Relaxed surfaces of MoFe3Si2Al6 (R-3m)

Miller indices refer to the conventional cell with roughly a = 7.7 Å, c = 19.0 Å. A slab's termination, or an adsorbate's site, needn't be the most stable one. Unless it was free, the lattice is the bulk crystal's, which may come from another functional.

A (0001) slab (48 Al, 24 Fe, 8 Mo and 16 Si atoms), relaxed in r2SCAN:
96
Lattice="7.732 0 0 0 13.3922 0 0 0 27.3435" pbc="T T F"
Si 0 0.007 7.361
Al 0 2.398 7.732
Al 3.866 8.984 7.822
Al 1.732 5.576 7.915
Al 6 5.576 7.915
Al 2.11 12.239 7.901
Al 5.622 12.239 7.901
Fe 3.866 5.383 9.112
Fe 1.377 0.899 9.184
Fe 6.355 0.899 9.184
Fe 2.558 7.479 9.17
Fe 5.174 7.479 9.17
Fe 0 11.821 9.18
Al 3.866 0.535 9.313
Al 2.46 3.146 9.303
Al 5.272 3.146 9.303
Al 0 7.218 9.348
Al 1.441 9.768 9.293
Al 6.291 9.768 9.293
Mo 0 4.318 9.36
Mo 3.866 11.052 9.352
Si 1.842 5.565 10.513
Si 5.89 5.565 10.513
Si 1.997 12.284 10.46
Si 5.735 12.284 10.46
Si 0 2.223 10.646
Si 3.866 8.939 10.619
Mo 3.866 6.631 11.435
Mo 0 13.329 11.436
Al 2.353 1.363 11.579
Al 5.379 1.363 11.579
Al 3.866 3.92 11.635
Al 1.516 8.061 11.627
Al 6.216 8.061 11.627
Al 0 10.619 11.559
Fe 3.866 12.754 11.84
Fe 1.384 3.701 11.87
Fe 6.348 3.701 11.87
Fe 0 6.063 11.859
Fe 2.486 10.403 11.85
Fe 5.246 10.403 11.85
Al 3.866 8.521 13.234
Al 1.616 12.478 13.239
Al 6.116 12.478 13.239
Al 0 1.809 13.254
Al 2.247 5.783 13.262
Al 5.485 5.783 13.262
Si 0 4.464 13.676
Si 3.866 11.159 13.668
Al 3.866 0.422 14.091
Al 2.251 3.146 14.105
Al 5.481 3.146 14.105
Al 0 7.102 14.111
Al 1.619 9.84 14.082
Al 6.113 9.84 14.082
Fe 0 2.869 15.504
Fe 1.38 5.22 15.494
Fe 6.352 5.22 15.494
Fe 3.866 9.56 15.485
Fe 2.482 11.922 15.474
Fe 5.25 11.922 15.474
Al 2.35 7.562 15.717
Al 5.382 7.562 15.717
Al 0 11.704 15.709
Al 1.513 0.868 15.765
Al 6.219 0.868 15.765
Al 3.866 5.004 15.785
Mo 3.866 2.295 15.908
Mo 0 8.992 15.909
Si 3.866 0.008 16.698
Si 0 6.684 16.725
Si 2.024 10.058 16.832
Si 5.708 10.058 16.832
Si 1.869 3.34 16.884
Si 5.863 3.34 16.884
Al 0 1.697 18.031
Mo 0 4.571 17.993
Al 3.866 8.406 17.996
Mo 3.866 11.305 17.985
Al 1.406 12.477 18.042
Al 6.326 12.477 18.042
Al 2.425 5.856 18.051
Al 5.307 5.856 18.051
Fe 2.489 1.332 18.16
Fe 5.243 1.332 18.16
Fe 3.866 3.803 18.164
Fe 1.308 8.144 18.174
Fe 6.424 8.144 18.174
Fe 0 10.241 18.232
Al 1.756 3.385 19.443
Al 5.976 3.385 19.443
Al 2.134 10.047 19.43
Al 5.598 10.047 19.43
Al 0 6.64 19.522
Al 3.866 13.226 19.612
Si 3.866 2.225 19.983

A (0001) slab (24 Al, 12 Fe, 4 Mo and 8 Si atoms, net moment 0.4 μB), relaxed in r2SCAN with the first 20 atoms held:
48
Lattice="7.732 0 0 -3.866 6.6961 0 0 0 26.9051" pbc="T T F"
Mo 0 0 11.428
Al 2.358 1.361 11.58
Al 5.374 1.361 11.58
Al 3.866 3.974 11.58
Fe -1.376 3.669 11.865
Fe 1.376 3.669 11.865
Fe 0 6.053 11.865
Al 0 1.855 13.233
Al -2.259 5.768 13.233
Al 2.259 5.768 13.233
Si 0 4.464 13.672
Al 3.866 0.377 14.11
Al 2.259 3.16 14.11
Al 5.473 3.16 14.11
Fe 0 2.875 15.479
Fe -1.376 5.259 15.479
Fe 1.376 5.259 15.479
Al 1.508 0.871 15.764
Al 6.224 0.871 15.764
Al 3.866 4.954 15.764
Si 0 0 7.379
Al 0 2.401 7.895
Al -1.786 5.495 7.895
Al 1.786 5.495 7.895
Fe 1.391 0.803 9.194
Fe 6.341 0.803 9.194
Fe 3.866 5.09 9.194
Al 3.866 0.549 9.308
Al 2.409 3.073 9.308
Al 5.323 3.073 9.308
Mo 0 4.464 9.39
Si 0 2.267 10.515
Si -1.902 5.562 10.515
Si 1.902 5.562 10.515
Mo 3.866 2.232 15.927
Si -1.88 3.379 16.803
Si 1.88 3.379 16.803
Si 0 6.634 16.803
Al 0 1.686 18.044
Mo 0 4.464 17.981
Al -2.406 5.853 18.044
Al 2.406 5.853 18.044
Fe 2.592 1.497 18.189
Fe 5.14 1.497 18.189
Fe 3.866 3.703 18.189
Al -1.823 3.411 19.452
Al 1.823 3.411 19.452
Al 0 6.569 19.452

A (10-11) slab (48 Al, 24 Fe, 8 Mo and 16 Si atoms), relaxed in r2SCAN:
96
Lattice="7.7881 0 0 -0.1119 13.4242 0 0 0 27.2213" pbc="T T F"
Si 1.734 12.768 7.291
Al 1.941 9.339 7.843
Al 4.22 0.414 7.926
Al 5.793 2.757 7.876
Al 3.458 6.884 7.867
Al 0.583 6.979 7.87
Al 7.481 0.265 8.022
Mo 3.195 11.521 8.808
Mo 7.087 4.869 8.925
Fe 5.806 7.06 8.939
Fe 4.511 4.84 9.001
Al 4.384 9.161 9.054
Al 7.26 9.19 9.136
Fe 0.539 11.492 9.157
Al 5.781 11.835 9.199
Fe 1.923 0.544 9.273
Al 0.442 2.518 9.33
Al 1.956 5.057 9.254
Al 3.433 2.535 9.405
Fe 5.857 1.068 9.844
Fe 2.061 7.707 9.987
Si 2.149 9.997 10.352
Si 5.821 3.354 10.523
Si 3.996 6.633 10.499
Si -0.037 6.711 10.466
Si 3.68 13.33 10.526
Si 0.052 -0.001 10.572
Fe 5.887 5.576 11.303
Al 5.775 8.305 11.449
Fe 1.755 12.097 11.353
Al 0.365 4.289 11.515
Al 4.223 10.92 11.509
Al 7.134 11.05 11.526
Al 1.847 1.584 11.638
Al 3.486 4.29 11.584
Mo 0.506 8.819 11.712
Fe 5.684 12.919 11.75
Fe 7.251 1.929 11.833
Fe 1.991 6.25 11.934
Fe 3.372 8.554 11.941
Mo 4.383 1.896 12.032
Al 5.893 3.854 13.103
Al 4.463 6.433 13.052
Al 7.351 6.539 13.097
Al 0.28 13.134 13.125
Al 3.285 13.071 13.115
Al 1.927 10.55 13.225
Si 5.994 0.994 13.582
Si 1.683 7.976 13.639
Al 5.638 11.844 13.996
Al 0.327 2.43 14.123
Al 1.785 5.116 14.117
Al 4.281 9.323 14.106
Al 7.286 9.26 14.096
Al 3.215 2.537 14.169
Mo 3.295 7.073 15.189
Fe 4.306 0.416 15.28
Fe 5.687 2.72 15.287
Fe 0.426 7.041 15.388
Mo 7.172 0.151 15.509
Fe 1.882 9.475 15.471
Al 4.192 4.68 15.637
Al 5.83 7.386 15.583
Al 7.313 4.681 15.706
Al 0.432 11.344 15.695
Al 3.343 11.474 15.712
Al 1.903 0.665 15.772
Fe 1.79 3.394 15.918
Fe 5.811 10.297 15.868
Si 7.625 8.971 16.649
Si 3.682 2.337 16.722
Si 1.857 5.616 16.697
Si 3.885 9.064 16.695
Si 7.715 2.259 16.755
Si 5.417 12.397 16.869
Fe 5.617 1.263 17.234
Fe 1.82 7.902 17.376
Al 4.245 6.435 17.815
Al 7.236 6.452 17.891
Fe 5.754 8.426 17.948
Al 5.721 3.913 17.966
Al 1.785 10.559 18.022
Fe 7.027 10.902 18.063
Al 0.306 13.204 18.085
Fe 3.166 4.13 18.22
Al 3.182 13.233 18.167
Fe 1.871 1.91 18.282
Mo 0.59 4.101 18.296
Mo 4.371 10.873 18.412
Al 0.197 8.704 19.199
Al 1.885 6.213 19.345
Al 3.457 8.556 19.295
Al 7.095 1.991 19.351
Al 4.22 2.086 19.353
Al 5.625 13.055 19.378
Si 5.832 9.626 19.93

A (01-12) slab (24 Al, 12 Fe, 4 Mo and 8 Si atoms, net moment 3.5 μB), relaxed in r2SCAN with the first 19 atoms held:
48
Lattice="7.732 0 0 0 7.7881 0 0 0 25.031" pbc="T T F"
Fe 0 0.57 10.426
Mo 0 3.39 10.459
Si 1.933 1.975 10.831
Si 5.799 1.975 10.831
Mo 3.866 0.56 11.203
Fe 3.866 3.38 11.236
Al 3.866 5.805 11.688
Al 1.508 7.443 12.231
Al 6.224 7.443 12.231
Al 1.607 4.338 12.254
Al 6.125 4.338 12.254
Al 0 1.955 12.777
Fe 2.49 2.014 13.19
Fe 5.242 2.014 13.19
Si 3.866 0.056 13.574
Si 3.866 3.95 13.574
Fe 2.49 5.886 13.959
Fe 5.242 5.886 13.959
Al 0 5.945 14.372
Si 0 3.843 7.819
Al 3.866 5.739 7.758
Fe 1.381 5.692 7.922
Fe 6.351 5.692 7.922
Si 0 7.599 8.01
Fe 1.185 1.879 8.438
Fe 6.547 1.879 8.438
Al 3.866 1.911 8.81
Al 2.274 7.456 9.321
Al 5.458 7.456 9.321
Al 2.388 4.135 9.422
Al 5.344 4.135 9.422
Al 0 5.944 10.105
Al 1.553 3.543 14.848
Al 6.179 3.543 14.848
Al 1.503 0.48 14.878
Al 6.229 0.48 14.878
Al 3.866 2.064 15.454
Fe 3.866 4.551 15.895
Mo 3.866 7.24 15.943
Si 1.955 5.954 16.633
Si 5.777 5.954 16.633
Mo 0 4.533 16.669
Fe 0 7.398 16.691
Al 0 2.005 17.153
Al 2.305 3.42 17.529
Al 5.427 3.42 17.529
Al 2.317 0.707 17.578
Al 5.415 0.707 17.578

A (10-14) slab (36 Al, 18 Fe, 6 Mo and 12 Si atoms, net moment 1.5 μB), relaxed in r2SCAN with the first 24 atoms held:
72
Lattice="7.732 0 0 0 10.9744 0 0 0 24.9337" pbc="T T F"
Fe 0 2.423 11.184
Mo 3.866 3.2 11.202
Al 1.508 6.914 11.342
Al 6.224 6.914 11.342
Al 2.259 9.738 11.328
Al 5.473 9.738 11.328
Si 0 0.079 11.73
Si 3.866 5.567 11.73
Al 2.259 1.396 12.132
Al 5.473 1.396 12.132
Al 1.508 4.219 12.117
Al 6.224 4.219 12.117
Mo 3.866 7.933 12.258
Fe 0 8.71 12.276
Al 0 1.947 13.604
Al 0 6.345 13.636
Al 3.866 3.659 13.75
Fe 2.49 5.931 13.691
Fe 5.242 5.931 13.691
Si 1.933 8.29 13.677
Si 5.799 8.29 13.677
Al 3.866 10.236 13.717
Fe 1.376 10.65 13.662
Fe 6.356 10.65 13.662
Mo 0 8.646 7.206
Fe 3.866 8.018 7.384
Al 2.454 1.516 7.606
Al 5.277 1.516 7.606
Al 1.619 4.232 7.562
Al 6.113 4.232 7.562
Si 3.866 5.678 7.635
Si 0 0.015 7.775
Al 1.565 6.955 8.229
Al 6.167 6.955 8.229
Al 2.327 9.729 8.215
Al 5.405 9.729 8.215
Mo 0 2.367 8.255
Fe 3.866 3.508 8.557
Fe 2.49 5.227 9.746
Fe 5.242 5.227 9.746
Al 3.866 7.523 9.726
Fe 1.39 0.464 9.796
Fe 6.342 0.464 9.796
Si 1.868 2.803 9.835
Si 5.864 2.803 9.835
Al 0 4.735 9.809
Al 0 9.18 9.765
Al 3.866 0.808 9.87
Fe 3.866 7.837 15.093
Mo 0 8.65 15.102
Al 2.359 1.387 15.205
Al 5.373 1.387 15.205
Al 1.565 4.213 15.19
Al 6.167 4.213 15.19
Si 0 0.067 15.558
Si 3.866 5.52 15.561
Al 2.364 9.663 16.095
Al 5.368 9.663 16.095
Mo 0 2.425 16.244
Fe 3.866 3.162 16.222
Al 1.559 6.846 16.176
Al 6.173 6.846 16.176
Al 3.866 0.781 17.518
Al 0 4.771 17.519
Fe 2.61 4.962 17.514
Fe 5.122 4.962 17.514
Al 3.866 7.168 17.541
Fe 1.315 0.531 17.586
Fe 6.417 0.531 17.586
Al 0 9.375 17.634
Si 2.028 2.732 17.811
Si 5.704 2.732 17.811

A (21-31) slab (60 Al, 30 Fe, 10 Mo and 20 Si atoms, net moment 0.7 μB), relaxed in r2SCAN with the first 41 atoms held:
120
Lattice="7.7881 0 0 -3.7262 16.9087 0 0 0 26.9544" pbc="T T F"
Al -1.872 15.072 11.487
Al -0.345 4.379 11.577
Mo 0.672 14.6 11.598
Fe 3.492 14.632 11.591
Al 4.338 4.424 11.667
Fe 5.886 6.285 12.137
Al 2.107 12.343 12.128
Fe 1.936 0.689 12.308
Si 1.975 3.113 12.311
Fe 2.014 5.536 12.313
Al -1.884 10.791 12.493
Fe 2.126 16.849 12.484
Al -0.388 1.802 12.954
Al 4.295 1.847 13.044
Mo -0.448 8.534 13.023
Fe 4.52 8.502 13.031
Al 2.095 8.062 13.134
Al 4.407 13.22 13.472
Si 0.056 6.226 13.565
Si 3.95 6.226 13.565
Al -0.277 13.22 13.573
Si 2.087 14.68 13.565
Al -3.338 16.14 13.557
Al -0.233 16.14 13.658
Al 5.805 4.389 13.996
Mo 0.56 3.917 14.107
Fe 3.38 3.949 14.1
Al 3.605 10.604 14.086
Al 0.5 10.649 14.177
Al 1.995 1.66 14.637
Fe 2.048 12.511 14.646
Fe 5.886 6.915 14.817
Si -1.863 9.338 14.82
Fe -1.824 11.762 14.822
Al 5.793 0.108 15.002
Fe 2.014 6.166 14.993
Al 3.562 8.027 15.463
Fe 0.682 14.727 15.54
Mo 3.502 14.76 15.532
Al 0.457 8.072 15.553
Al -1.743 14.287 15.643
Si -1.444 7.53 7.194
Fe 5.845 5.351 7.463
Fe -1.587 9.832 7.613
Al 2.042 15.297 7.655
Fe 2.011 4.252 7.766
Mo 3.359 12.92 7.908
Al 3.428 6.174 8.005
Al 0.538 6.232 8.101
Al -1.764 12.584 8.122
Si 1.734 2.072 8.226
Fe 0.723 13.067 8.305
Al 4.445 3.61 8.425
Al 4.334 0.682 8.517
Si 4.122 10.654 8.469
Al 7.318 0.72 8.589
Al -0.416 3.685 8.595
Si 0.249 10.794 8.621
Mo 4.62 8.27 8.895
Al 2.093 8.724 8.889
Al -3.314 15.06 8.995
Al -0.422 15.104 9.026
Fe -0.295 8.451 9.104
Fe 1.862 0.156 9.483
Al 5.974 6.061 9.731
Fe 2.176 11.382 9.755
Si 2.248 13.801 9.862
Al 1.948 4.633 10.095
Fe -1.751 10.53 10.055
Fe 2.136 16.192 10.093
Mo 3.267 2.346 10.353
Fe 0.524 2.276 10.466
Al -0.365 12.502 10.547
Al 4.45 12.522 10.456
Al 5.845 1.881 10.627
Si 3.774 0.013 11.019
Al 0.507 6.978 10.983
Al 3.6 7.003 11.034
Si 5.863 8.349 11.022
Al 3.661 9.834 11.072
Al 0.661 9.915 11.087
Si -3.657 16.905 11.062
Al -0.506 2.517 16.022
Al 4.272 2.601 16.045
Si 2.031 4.064 16.065
Al 4.295 5.433 16.112
Al -0.388 5.49 16.117
Si 0.04 12.44 16.067
Si 4.109 12.434 16.111
Al 2.053 10.578 16.496
Fe -0.413 10.169 16.636
Al -3.241 16.869 16.59
Al -0.236 16.827 16.689
Mo 4.638 10.111 16.804
Al 5.927 7.802 16.999
Fe 2.021 13.174 17.035
Fe 1.914 1.885 17.137
Si 1.991 15.566 17.304
Fe 5.788 1.088 17.389
Al 1.901 6.343 17.593
Fe -1.762 12.281 17.671
Fe 0.517 4.042 17.968
Mo 3.261 4.082 18.148
Al -0.281 14.289 18.132
Al 4.566 14.269 18.115
Al 5.839 3.671 18.285
Al 0.507 8.663 18.418
Si -0.01 1.776 18.526
Al 3.358 8.659 18.535
Al 0.599 11.7 18.553
Al 3.523 11.759 18.628
Si 3.783 1.76 18.658
Al -0.562 6.094 18.895
Si -1.541 10.304 18.863
Fe 3.495 16.39 18.909
Al -1.808 16.764 19.014
Al 4.47 6.128 19.108
Mo 0.826 16.424 19.237
Fe 5.823 8.129 19.338
Al 2.154 14.056 19.491

A (11-20) slab (36 Al, 18 Fe, 6 Mo and 12 Si atoms), relaxed in r2SCAN with the first 24 atoms held:
72
Lattice="7.7881 0 0 0.1119 10.9739 0 0 0 24.8015" pbc="T T F"
Fe 1.936 0.385 11.156
Fe 5.964 10.589 11.156
Al 7.443 4.144 11.288
Al 0.457 6.83 11.288
Al 4.338 4.167 11.386
Al 3.562 6.807 11.386
Si 1.975 2.743 11.713
Si 5.925 8.23 11.713
Al 7.4 1.32 12.039
Al 0.5 9.654 12.039
Al 4.295 1.343 12.137
Al 3.605 9.631 12.137
Fe 2.014 5.102 12.269
Fe 5.886 5.872 12.269
Al 1.995 0.797 13.646
Mo 0.56 3.115 13.646
Fe 3.38 3.149 13.646
Al 5.805 3.6 13.646
Si 0.056 5.487 13.646
Si 3.95 5.487 13.646
Al 2.095 7.373 13.646
Fe 4.52 7.825 13.646
Mo 7.34 7.859 13.646
Al 5.905 10.177 13.646
Si 1.667 2.702 7.512
Si 6.229 8.274 7.51
Al 4.38 1.274 7.556
Al 7.331 1.312 7.589
Fe 2.006 4.926 7.553
Fe 5.888 6.05 7.554
Al 0.569 9.664 7.588
Al 3.519 9.701 7.556
Al 4.451 4.192 8.159
Al 3.443 6.785 8.158
Fe 1.904 0.534 8.325
Al 7.37 4.176 8.282
Al 0.525 6.799 8.28
Fe 5.996 10.442 8.324
Mo 3.254 2.438 9.618
Mo 4.646 8.535 9.618
Si 0 0 9.819
Si 3.894 0 9.83
Al 5.84 1.887 9.82
Fe 0.492 2.362 9.755
Fe 7.408 8.613 9.754
Al 2.059 9.087 9.82
Al 1.946 4.754 9.909
Al 5.951 6.219 9.91
Fe 2.036 5.111 14.953
Fe 5.864 5.864 14.953
Al 7.278 1.301 15.149
Al 0.621 9.673 15.149
Al 4.292 1.381 15.214
Al 3.608 9.593 15.214
Si 2.1 2.794 15.538
Si 5.801 8.181 15.538
Al 4.326 4.149 16.009
Al 7.36 4.177 16.011
Al 0.54 6.797 16.011
Al 3.574 6.826 16.008
Fe 1.962 0.44 16.136
Fe 5.937 10.534 16.137
Fe 0.564 2.296 17.311
Fe 7.336 8.678 17.313
Al 1.944 4.61 17.382
Al 5.955 6.365 17.382
Si 0 0 17.456
Al 5.861 1.938 17.487
Al 2.038 9.037 17.487
Si 3.893 0 17.564
Mo 3.248 2.33 17.624
Mo 4.651 8.644 17.623
